Relaxed structures: P21/m HfTe3(001) on Ia-3 Sc2O3(110)

6 cells of HfTe3(001) on 2 of Sc2O3(110), with [1-20] along [001]; the film is strained by +2.2% and −3.7% in the plane and +0.1% along its normal. The learned potential PET-MAD placed the film on the substrate, for up to three pairs of terminations. DFT then relaxed up to 6 Å on each side of the interface, with the rest of the substrate held and the rest of the film rigid, and the same atoms of each slab alone.

The interface (24 Hf, 144 O, 96 Sc and 72 Te atoms), relaxed in r2SCAN+rVV10:
336
Lattice="5.6819 8.0354 0 -11.3638 8.0354 0 0 0 53.76" pbc="T T F"
O -3.457 3.939 7.347
O -6.298 11.974 7.347
O -0.845 1.969 7.428
O -3.686 10.005 7.428
Sc 1.154 2.233 7.601
O -5.919 6.439 7.562
O 2.603 6.439 7.562
O -8.202 9.745 7.58
O 0.32 9.745 7.58
Sc -1.688 10.268 7.601
Sc -1.477 3.997 7.77
Sc -7.118 8.003 7.783
Sc 1.405 8.003 7.783
Sc -4.318 12.033 7.77
O 0.702 4.106 7.91
Sc -4.03 5.791 7.936
O -1.932 6.009 7.93
O -2.139 12.142 7.91
Sc -6.871 13.826 7.936
O -4.773 14.044 7.93
Sc -6.973 10.88 8.941
Sc 1.55 10.88 8.941
O -8.107 7.025 9.176
O 0.416 7.025 9.176
O -6.138 8.913 9.234
O 2.385 8.913 9.234
Sc -1.226 1.265 9.333
Sc -6.882 5.304 9.251
Sc 1.641 5.304 9.251
O -10.431 9.222 9.256
O -1.908 9.222 9.256
Sc -4.067 9.301 9.333
O -2.062 3.25 9.537
O -4.878 4.728 9.48
O -3.774 7.262 9.494
O 4.749 7.262 9.494
O -4.903 11.286 9.537
O -7.719 12.763 9.48
Sc -1.66 7.117 9.583
Sc -4.501 15.153 9.583
O 0.826 4.019 10.74
O -2.015 12.054 10.74
O -7.861 10.264 10.814
O 0.662 10.264 10.814
Sc -7.327 8.178 10.877
Sc 1.195 8.178 10.877
O -2.176 5.679 11.024
O -5.017 13.715 11.024
Sc 1.421 2.01 11.115
Sc -4.273 6.023 11.099
Sc 4.25 6.023 11.099
O -6.356 6.352 11.139
O 2.167 6.352 11.139
Sc -1.42 10.045 11.115
O -0.673 1.783 11.339
Sc -1.213 3.865 11.338
O -3.514 9.818 11.339
Sc -4.054 11.9 11.338
O -9.325 8.019 11.409
O -0.803 8.019 11.409
Sc -6.9 4.879 12.561
Sc 1.623 4.879 12.561
O -3.659 7.308 12.646
O 4.864 7.308 12.646
O -4.743 4.787 12.72
O -6.5 8.759 12.651
O 2.023 8.759 12.651
O -7.584 12.823 12.72
Sc -1.623 6.744 12.81
Sc -7.305 10.762 12.81
Sc 1.218 10.762 12.81
Sc -4.464 14.78 12.81
O -2.428 3.15 12.9
O -5.269 11.186 12.9
O 1.902 2.818 12.968
O -0.413 5.013 12.973
O -0.939 10.853 12.968
O -3.254 13.048 12.973
Sc -1.623 1.148 13.058
Sc -4.464 9.183 13.058
O -9.194 7.935 14.227
O -0.671 7.935 14.227
O -6.621 5.987 14.301
O 1.902 5.987 14.301
Sc -4.464 6.17 14.301
Sc 4.059 6.17 14.301
O -0.413 2.155 14.476
Sc -1.421 4.018 14.549
Sc -7.102 8.035 14.549
Sc 1.42 8.035 14.549
O -3.254 10.191 14.476
Sc -4.261 12.053 14.549
O -2.428 5.88 14.623
O -5.269 13.916 14.623
Sc -9.741 9.901 14.798
Sc -1.218 9.901 14.798
O -7.584 10.084 14.798
O 0.939 10.084 14.798
O -5.011 8.136 14.871
O 3.512 8.136 14.871
Sc -9.741 6.888 16.041
Sc -1.218 6.888 16.041
O -2.428 3.023 16.125
O -4.743 5.217 16.131
O -5.269 11.058 16.125
O -7.584 13.253 16.131
O -0.413 4.885 16.199
O -3.254 12.921 16.199
Sc -1.218 1.291 16.289
Sc -6.9 5.309 16.289
Sc 1.623 5.309 16.289
Sc -4.059 9.327 16.289
O 1.902 3.248 16.379
O -7.705 7.311 16.448
O 0.818 7.311 16.448
O -0.939 11.283 16.379
Sc -4.464 3.157 16.537
O -10.546 8.762 16.453
O -2.023 8.762 16.453
Sc -7.305 11.192 16.537
O -4.864 8.032 17.707
O 3.659 8.032 17.707
Sc -1.623 4.161 17.78
O -2.17 6.255 17.78
Sc -4.464 12.197 17.78
O -5.011 14.29 17.78
Sc 1.42 2.009 18.029
Sc -4.261 6.027 18.029
Sc 4.261 6.027 18.029
O -7.852 9.715 17.955
O 0.671 9.715 17.955
Sc -1.421 10.044 18.029
O -0.671 2.338 18.102
O -3.512 10.374 18.102
O -6.353 5.798 18.277
O 2.17 5.798 18.277
Sc -6.9 7.892 18.277
Sc 1.623 7.892 18.277
O -3.659 4.021 18.351
O -6.5 12.056 18.351
Sc -1.218 0.861 19.52
Sc -4.059 8.896 19.52
O 2.023 3.291 19.605
O -0.818 4.742 19.61
O -0.818 11.326 19.605
O -3.659 12.777 19.61
O -10.425 8.805 19.679
O -1.902 8.805 19.679
Sc -1.623 6.744 19.768
Sc -7.305 10.762 19.768
Sc 1.218 10.762 19.768
Sc -4.464 14.78 19.768
O -3.78 6.836 19.927
O 4.743 6.836 19.927
O -8.11 7.168 19.858
O 0.413 7.168 19.858
O -6.095 9.03 19.932
O 2.428 9.03 19.932
Sc -7.305 5.165 20.017
Sc 1.218 5.165 20.017
O -3.512 3.917 21.186
O -6.353 11.952 21.186
O -0.939 1.969 21.26
Sc 1.218 2.152 21.26
O -3.78 10.005 21.26
Sc -1.623 10.188 21.26
O -6.095 6.173 21.434
O 2.428 6.173 21.434
Sc -1.421 4.018 21.508
Sc -7.102 8.035 21.508
Sc 1.42 8.035 21.508
Sc -4.261 12.053 21.508
O -8.11 9.898 21.582
O 0.413 9.898 21.582
O 0.671 4.119 21.83
Sc -4.059 5.883 21.756
O -1.902 6.066 21.757
O -2.17 12.154 21.83
Sc -6.9 13.919 21.756
O -4.743 14.101 21.757
Sc -4.048 2.882 22.977
Sc -6.889 10.917 22.977
O -8.124 7.035 23.069
O 0.399 7.035 23.071
O -6.089 8.895 23.144
O 2.435 8.895 23.145
O -10.422 9.211 23.075
O -1.899 9.209 23.072
Sc -1.222 1.287 23.211
Sc -6.885 5.304 23.226
Sc 1.639 5.303 23.226
Sc -4.063 9.322 23.211
O -3.778 7.267 23.323
O 4.746 7.266 23.322
O -2.014 3.305 23.418
O -4.864 4.749 23.392
Sc -1.646 7.178 23.447
O -4.855 11.34 23.417
O -7.705 12.783 23.391
Sc -4.487 15.214 23.447
O -7.888 10.231 24.649
O 0.637 10.229 24.648
O 0.831 3.976 24.659
Sc -7.309 8.146 24.714
Sc 1.214 8.145 24.715
O -2.014 12.014 24.661
O -2.19 5.688 24.903
O -5.024 13.723 24.9
O -6.373 6.343 25.029
O 2.153 6.344 25.028
Sc -9.951 10.02 25.01
Sc -1.427 10.02 25.007
Sc -4.313 6.04 25.06
Sc 4.213 6.036 25.058
O -0.685 1.763 25.188
O -3.525 9.796 25.186
Sc -1.23 3.866 25.312
O -9.344 8.018 25.345
O -0.822 8.016 25.345
Sc -4.073 11.902 25.308
O -4.808 4.689 26.433
Sc 1.632 4.759 26.368
O -7.647 12.724 26.44
Sc -1.211 12.793 26.371
Sc -1.65 6.694 26.537
O -6.498 8.776 26.482
O 2.019 8.779 26.49
Sc -7.321 10.77 26.53
Sc 1.201 10.772 26.53
Sc -4.492 14.734 26.537
O -3.59 7.348 26.602
O 4.93 7.345 26.579
Sc -4.597 9.124 26.729
Sc 3.926 9.116 26.729
O -5.243 11.087 26.748
O 1.946 2.756 26.829
O -2.393 3.046 26.765
O -0.306 5.222 26.827
O -0.893 10.788 26.82
O -3.147 13.264 26.846
Te -0.282 1.309 29.612
Te -5.97 5.292 29.648
Te 2.524 5.362 29.624
Te -3.124 9.41 29.579
Te -1.239 4.046 29.728
Te -2.158 6.664 29.711
Te -6.925 8.039 29.706
Te 1.59 7.969 29.7
Te -7.81 10.68 29.735
Te 0.692 10.731 29.727
Te -5.023 14.739 29.683
Te -4.067 12.011 29.769
Hf -3.588 4.673 31.346
Hf 3.955 7.336 31.307
Hf -9.264 8.694 31.331
Hf -1.7 11.369 31.332
Hf 0.197 5.995 31.357
Hf -5.47 10.015 31.359
Te -2.642 1.984 32.521
Te 1.141 3.323 32.515
Te -8.324 6.01 32.525
Te -4.536 7.344 32.518
Te -0.759 8.685 32.519
Te -6.443 12.704 32.518
Te -5.49 3.996 33.519
Te -1.703 5.336 33.533
Te 2.098 6.669 33.519
Te -11.18 8.01 33.493
Te -7.387 9.35 33.523
Te -3.584 10.686 33.525
Hf -0.75 2.655 34.702
Hf -6.432 6.673 34.702
Hf -2.644 8.012 34.702
Hf 1.144 9.352 34.702
Hf -8.326 12.03 34.702
Hf -4.538 13.369 34.702
Te -4.024 6.035 36.338
Te -0.236 7.374 36.338
Te 3.552 8.713 36.338
Te -9.706 10.052 36.338
Te -5.918 11.392 36.338
Te -2.13 12.731 36.338
Te -3.158 3.275 36.376
Te 0.63 4.614 36.376
Te -8.839 7.292 36.376
Te -5.052 8.632 36.376
Te -1.264 9.971 36.376
Te -6.946 13.989 36.376
Te -5.446 3.993 39.731
Te -1.658 5.333 39.731
Te 2.13 6.672 39.731
Te -11.128 8.011 39.731
Te -7.34 9.35 39.731
Te -3.552 10.69 39.731
Te -0.757 2.577 39.793
Te -6.439 6.595 39.793
Te -2.651 7.934 39.793
Te 1.137 9.273 39.793
Te -8.333 11.952 39.793
Te -4.545 13.291 39.793
Hf -4.04 5.949 41.416
Hf -0.252 7.288 41.416
Hf 3.536 8.628 41.416
Hf -9.722 9.967 41.416
Hf -5.934 11.306 41.416
Hf -2.146 12.645 41.416
Te -3.099 3.27 42.612
Te 0.689 4.61 42.612
Te -8.781 7.288 42.612
Te -4.993 8.627 42.612
Te -1.205 9.967 42.612
Te -6.887 13.984 42.612
Te -0.25 1.257 43.587
Te -5.932 5.275 43.587
Te -2.144 6.614 43.587
Te 1.644 7.953 43.587
Te -7.826 10.632 43.587
Te -4.038 11.971 43.587
Hf -1.204 3.941 44.786
Hf 2.584 5.28 44.786
Hf -6.886 7.959 44.786
Hf -3.098 9.298 44.786
Hf 0.69 10.637 44.786
Hf -4.992 14.655 44.786
Te -2.624 1.951 46.426
Te 1.164 3.29 46.426
Te -3.576 4.592 46.43
Te 0.212 5.931 46.43
Te -8.306 5.969 46.426
Te -4.518 7.308 46.426
Te 4 7.27 46.43
Te -9.258 8.609 46.43
Te -0.73 8.647 46.426
Te -5.47 9.949 46.43
Te -1.682 11.288 46.43
Te -6.412 12.665 46.426

The strained slab of P21/m HfTe3(001) alone (24 Hf and 72 Te atoms), relaxed in r2SCAN+rVV10:
96
Lattice="5.6819 8.0354 0 -11.3638 8.0354 0 0 0 30.24" pbc="T T F"
Te -1.254 4.062 6.683
Te 2.535 5.398 6.687
Te -6.935 8.077 6.687
Te -3.148 9.419 6.683
Te 0.641 10.755 6.688
Te -5.042 14.776 6.683
Te -0.296 1.297 6.799
Te -5.977 5.312 6.795
Te -2.19 6.654 6.799
Te 1.599 7.991 6.795
Te -7.871 10.669 6.795
Te -4.084 12.011 6.799
Hf -3.605 4.655 8.406
Hf 0.184 5.994 8.406
Hf 3.971 7.333 8.406
Hf -9.286 8.672 8.406
Hf -5.499 10.012 8.406
Hf -1.71 11.351 8.406
Te -2.658 1.982 9.585
Te 1.13 3.322 9.585
Te -8.34 6 9.585
Te -4.552 7.339 9.585
Te -0.764 8.679 9.585
Te -6.446 12.696 9.585
Te -5.5 3.984 10.585
Te -1.712 5.323 10.585
Te 2.075 6.662 10.585
Te -11.182 8.001 10.585
Te -7.395 9.341 10.585
Te -3.607 10.68 10.585
Hf -0.762 2.65 11.77
Hf -6.444 6.668 11.77
Hf -2.656 8.007 11.77
Hf 1.132 9.346 11.77
Hf -8.338 12.025 11.77
Hf -4.55 13.364 11.77
Te -3.17 3.269 13.444
Te 0.618 4.609 13.444
Te -4.036 6.029 13.405
Te -8.852 7.287 13.444
Te -0.248 7.369 13.405
Te -5.064 8.626 13.444
Te 3.54 8.708 13.405
Te -9.718 10.047 13.405
Te -1.276 9.966 13.444
Te -5.93 11.386 13.405
Te -2.142 12.726 13.405
Te -6.958 13.983 13.444
Te -5.458 3.988 16.798
Te -1.67 5.327 16.798
Te 2.118 6.667 16.798
Te -11.14 8.006 16.798
Te -7.352 9.345 16.798
Te -3.564 10.684 16.798
Te -0.769 2.572 16.86
Te -6.451 6.59 16.86
Te -2.663 7.929 16.86
Te 1.125 9.268 16.86
Te -8.345 11.947 16.86
Te -4.557 13.286 16.86
Hf -4.053 5.944 18.483
Hf -0.265 7.283 18.483
Hf 3.523 8.622 18.483
Hf -9.734 9.961 18.483
Hf -5.946 11.301 18.483
Hf -2.158 12.64 18.483
Te -3.112 3.265 19.68
Te 0.676 4.604 19.68
Te -8.793 7.283 19.68
Te -5.006 8.622 19.68
Te -1.218 9.961 19.68
Te -6.899 13.979 19.68
Te -0.263 1.252 20.654
Te -5.945 5.269 20.654
Te -2.156 6.608 20.654
Te 1.631 7.948 20.654
Te -7.838 10.626 20.654
Te -4.051 11.965 20.654
Hf -1.217 3.936 21.854
Hf 2.571 5.275 21.854
Hf -6.899 7.953 21.854
Hf -3.111 9.293 21.854
Hf 0.677 10.632 21.854
Hf -5.005 14.649 21.854
Te -2.637 1.946 23.494
Te 1.151 3.285 23.494
Te -3.588 4.587 23.497
Te 0.2 5.926 23.497
Te -8.318 5.964 23.494
Te -4.53 7.303 23.494
Te 3.988 7.265 23.497
Te -9.27 8.604 23.497
Te -0.743 8.642 23.494
Te -5.482 9.943 23.497
Te -1.694 11.283 23.497
Te -6.425 12.66 23.494

The interface (24 Hf, 144 O, 96 Sc and 72 Te atoms), relaxed in r2SCAN+rVV10:
336
Lattice="5.6819 8.0354 0 -11.3638 8.0354 0 0 0 53.76" pbc="T T F"
O 0.885 1.275 7.425
O -8.208 6.831 7.419
O 0.315 6.831 7.419
O -1.956 9.31 7.425
Sc -3.897 2.942 7.541
O -6.112 9.026 7.51
O 2.411 9.026 7.51
Sc -6.738 10.978 7.541
O -4.955 4.7 7.582
O -7.796 12.736 7.582
Sc -1.196 1.28 7.726
O -1.998 3.292 7.738
Sc -6.881 5.369 7.703
Sc 1.642 5.369 7.703
Sc -4.037 9.315 7.726
O -4.838 11.327 7.738
O -3.697 7.355 7.782
O 4.826 7.355 7.782
Sc -10.138 7.319 7.87
Sc -1.615 7.319 7.87
O 0.819 4.048 8.905
Sc -7.284 8.191 8.923
Sc 1.239 8.191 8.923
O -2.022 12.084 8.905
O -7.834 10.309 9.064
O 0.689 10.309 9.064
Sc 1.431 2.044 9.228
O -2.148 5.714 9.214
Sc -4.203 6.022 9.164
Sc -1.41 10.079 9.228
O -4.989 13.749 9.214
Sc -7.044 14.057 9.164
O -6.322 6.366 9.331
O 2.201 6.366 9.331
Sc -1.215 3.912 9.525
Sc -4.056 11.947 9.525
O -0.637 1.825 9.593
O -9.348 8.085 9.584
O -0.825 8.085 9.584
O -3.478 9.86 9.593
Sc -6.876 4.875 10.796
Sc 1.647 4.875 10.796
O -3.662 7.302 10.842
O 4.861 7.302 10.842
O -6.51 8.752 10.825
O 2.013 8.752 10.825
O -4.745 4.79 10.912
O -7.586 12.826 10.912
Sc -1.639 6.75 11.013
Sc -7.302 10.771 11.039
Sc 1.221 10.771 11.039
Sc -4.48 14.786 11.013
O -2.433 3.157 11.096
O -5.274 11.193 11.096
O 1.902 2.85 11.171
O -0.4 5.02 11.171
O -0.94 10.886 11.171
O -3.241 13.055 11.171
Sc -4.477 9.169 11.263
Sc 4.046 9.169 11.263
O -9.194 7.935 12.408
O -0.671 7.935 12.408
O -6.621 5.987 12.481
O 1.902 5.987 12.481
Sc -4.464 6.17 12.481
Sc 4.059 6.17 12.481
O -0.413 2.155 12.656
Sc -1.421 4.018 12.73
Sc -7.102 8.035 12.73
Sc 1.42 8.035 12.73
O -3.254 10.191 12.656
Sc -4.261 12.053 12.73
O -2.428 5.88 12.803
O -5.269 13.916 12.803
Sc -9.741 9.901 12.978
Sc -1.218 9.901 12.978
O -7.584 10.084 12.978
O 0.939 10.084 12.978
O -5.011 8.136 13.052
O 3.512 8.136 13.052
Sc -9.741 6.888 14.221
Sc -1.218 6.888 14.221
O -2.428 3.023 14.306
O -4.743 5.217 14.311
O -5.269 11.058 14.306
O -7.584 13.253 14.311
O -0.413 4.885 14.379
O -3.254 12.921 14.379
Sc -1.218 1.291 14.469
Sc -6.9 5.309 14.469
Sc 1.623 5.309 14.469
Sc -4.059 9.327 14.469
O 1.902 3.248 14.559
O -7.705 7.311 14.628
O 0.818 7.311 14.628
O -10.546 8.762 14.633
O -2.023 8.762 14.633
O -0.939 11.283 14.559
Sc -4.464 3.157 14.718
Sc -7.305 11.192 14.718
O -4.864 8.032 15.887
O 3.659 8.032 15.887
Sc -1.623 4.161 15.961
O -2.17 6.255 15.961
Sc -4.464 12.197 15.961
O -5.011 14.29 15.961
O -7.852 9.715 16.135
O 0.671 9.715 16.135
Sc 1.42 2.009 16.209
Sc -4.261 6.027 16.209
Sc 4.261 6.027 16.209
Sc -1.421 10.044 16.209
O -0.671 2.338 16.283
O -3.512 10.374 16.283
O -3.659 4.021 16.531
O -6.353 5.798 16.457
O 2.17 5.798 16.457
Sc -6.9 7.892 16.457
Sc 1.623 7.892 16.457
O -6.5 12.056 16.531
Sc -1.218 0.861 17.701
Sc -4.059 8.896 17.701
O 2.023 3.291 17.785
O -0.818 4.742 17.79
O -0.818 11.326 17.785
O -3.659 12.777 17.79
Sc -1.623 6.744 17.949
O -10.425 8.805 17.859
O -1.902 8.805 17.859
Sc -7.305 10.762 17.949
Sc 1.218 10.762 17.949
Sc -4.464 14.78 17.949
O -8.11 7.168 18.039
O 0.413 7.168 18.039
O -3.78 6.836 18.107
O 4.743 6.836 18.107
O -6.095 9.03 18.113
O 2.428 9.03 18.113
Sc -7.305 5.165 18.197
Sc 1.218 5.165 18.197
O -0.939 1.969 19.44
Sc 1.218 2.152 19.44
O -3.512 3.917 19.366
O -3.78 10.005 19.44
Sc -1.623 10.188 19.44
O -6.353 11.952 19.366
O -6.095 6.173 19.615
O 2.428 6.173 19.615
Sc -1.421 4.018 19.689
Sc -7.102 8.035 19.689
Sc 1.42 8.035 19.689
Sc -4.261 12.053 19.689
O -8.11 9.898 19.762
O 0.413 9.898 19.762
Sc -4.059 5.883 19.937
O -1.902 6.066 19.937
Sc -6.9 13.919 19.937
O -4.743 14.101 19.937
O 0.671 4.119 20.011
O -2.17 12.154 20.011
Sc -4.059 2.87 21.18
Sc -6.9 10.905 21.18
O -8.11 7.04 21.265
O 0.413 7.04 21.265
O -6.095 8.903 21.338
O 2.428 8.903 21.338
O -10.425 9.235 21.27
O -1.902 9.235 21.27
Sc -1.218 1.291 21.428
Sc -6.9 5.309 21.428
Sc 1.623 5.309 21.428
Sc -4.059 9.327 21.428
O -3.78 7.266 21.518
O 4.743 7.266 21.518
O -2.023 3.294 21.587
O -4.864 4.745 21.592
O -4.864 11.329 21.587
O -7.705 12.78 21.592
Sc -10.146 7.174 21.677
Sc -1.623 7.174 21.677
O 0.8 4.034 22.828
O -2.041 12.068 22.828
Sc -7.313 8.188 22.906
Sc 1.208 8.188 22.904
O -7.848 10.27 22.901
O 0.668 10.27 22.896
Sc 1.421 2.01 23.131
O -2.176 5.701 23.105
Sc -4.257 6.032 23.146
Sc -1.422 10.044 23.133
O -5.013 13.735 23.103
Sc -7.097 14.067 23.146
O -6.346 6.374 23.214
O 2.176 6.374 23.214
O -0.664 1.79 23.422
Sc -1.199 3.873 23.378
O -3.508 9.822 23.43
Sc -4.04 11.91 23.379
O -9.351 8.037 23.485
O -0.833 8.033 23.484
Sc -6.866 4.929 24.655
Sc 1.656 4.932 24.656
O -6.465 8.793 24.717
O 2.05 8.796 24.708
O -4.746 4.8 24.761
O -3.675 7.332 24.78
O 4.85 7.332 24.761
O -7.588 12.834 24.758
Sc -7.296 10.791 24.912
Sc 1.224 10.787 24.908
O 1.917 2.847 24.988
O -2.392 3.149 25.013
Sc -1.649 6.735 24.979
O -0.931 10.879 24.99
O -5.228 11.185 25.02
Sc -4.493 14.773 24.977
O -0.413 5.021 25.075
O -3.246 13.057 25.073
Sc -1.567 1.182 25.28
Sc -4.403 9.227 25.289
O -6.583 6.075 26.29
O 1.933 6.068 26.294
Sc -4.496 6.247 26.31
Sc 4.024 6.257 26.306
O -9.239 7.986 26.274
O -0.713 7.978 26.264
Sc -1.394 4.037 26.486
Sc -7.105 8.058 26.482
Sc 1.435 8.058 26.484
Sc -4.231 12.087 26.49
O -0.342 2.268 26.605
O -2.59 5.628 26.646
O -3.184 10.307 26.629
O -5.419 13.677 26.611
Sc -1.159 9.836 26.664
Sc -9.689 9.851 26.66
O -7.656 10.079 26.81
O 0.866 10.083 26.8
O 3.437 8.137 26.932
O -5.09 8.148 26.969
Te -2.935 3.325 29.421
Te 0.818 4.737 29.527
Te -5.813 11.471 29.462
Te -2.033 12.791 29.502
Te -3.929 6.088 29.647
Te -8.589 7.43 29.602
Te -0.067 7.448 29.607
Te -4.789 8.723 29.63
Te -6.742 14.089 29.555
Te 3.713 8.802 29.746
Te -9.605 10.098 29.708
Te -1.07 10.115 29.72
Hf -8.158 12.13 31.217
Hf -4.373 13.451 31.19
Hf -0.606 2.778 31.272
Hf -6.265 6.755 31.25
Hf -2.47 8.07 31.269
Hf 1.339 9.448 31.263
Te -5.308 4.091 32.435
Te -1.541 5.42 32.432
Te 2.259 6.761 32.438
Te -11.011 8.094 32.442
Te -7.19 9.453 32.431
Te -3.456 10.778 32.425
Te 1.324 3.42 33.418
Te -8.179 6.077 33.407
Te -4.373 7.428 33.45
Te -0.576 8.771 33.432
Te -6.265 12.79 33.403
Te -2.479 2.09 33.455
Hf -3.423 4.755 34.613
Hf 0.365 6.094 34.613
Hf 4.153 7.434 34.613
Hf -9.104 8.773 34.613
Hf -5.317 10.112 34.613
Hf -1.529 11.451 34.613
Te -1.015 4.117 36.249
Te 2.773 5.456 36.249
Te -6.697 8.134 36.249
Te -2.909 9.474 36.249
Te 0.879 10.813 36.249
Te -4.803 14.831 36.249
Te -0.148 1.357 36.287
Te -5.83 5.375 36.287
Te -2.042 6.714 36.287
Te 1.746 8.053 36.287
Te -7.724 10.732 36.287
Te -3.936 12.071 36.287
Te -2.436 2.075 39.642
Te 1.351 3.415 39.642
Te -8.118 6.093 39.642
Te -4.33 7.432 39.642
Te -0.543 8.772 39.642
Te -6.224 12.789 39.642
Te -3.429 4.677 39.704
Te 0.358 6.016 39.704
Te 4.146 7.355 39.704
Te -9.111 8.695 39.704
Te -5.323 10.034 39.704
Te -1.536 11.373 39.704
Hf -1.031 4.031 41.327
Hf 2.757 5.37 41.327
Hf -6.713 8.049 41.327
Hf -2.925 9.388 41.327
Hf 0.863 10.727 41.327
Hf -4.819 14.745 41.327
Te -0.09 1.353 42.523
Te -5.772 5.37 42.523
Te -1.984 6.71 42.523
Te 1.804 8.049 42.523
Te -7.666 10.727 42.523
Te -3.878 12.066 42.523
Te -2.923 3.357 43.498
Te 0.865 4.696 43.498
Te -8.605 7.374 43.498
Te -4.817 8.714 43.498
Te -1.029 10.053 43.498
Te -6.711 14.07 43.498
Hf -3.877 6.041 44.697
Hf -0.089 7.38 44.697
Hf 3.699 8.719 44.697
Hf -9.559 10.058 44.697
Hf -5.771 11.398 44.697
Hf -1.983 12.737 44.697
Te -0.567 2.674 46.341
Te -5.297 4.051 46.337
Te -1.509 5.39 46.337
Te -6.249 6.692 46.341
Te 2.279 6.729 46.337
Te -2.461 8.031 46.341
Te -10.979 8.069 46.337
Te -7.191 9.408 46.337
Te 1.327 9.37 46.341
Te -3.403 10.747 46.337
Te -8.143 12.049 46.341
Te -4.355 13.388 46.341
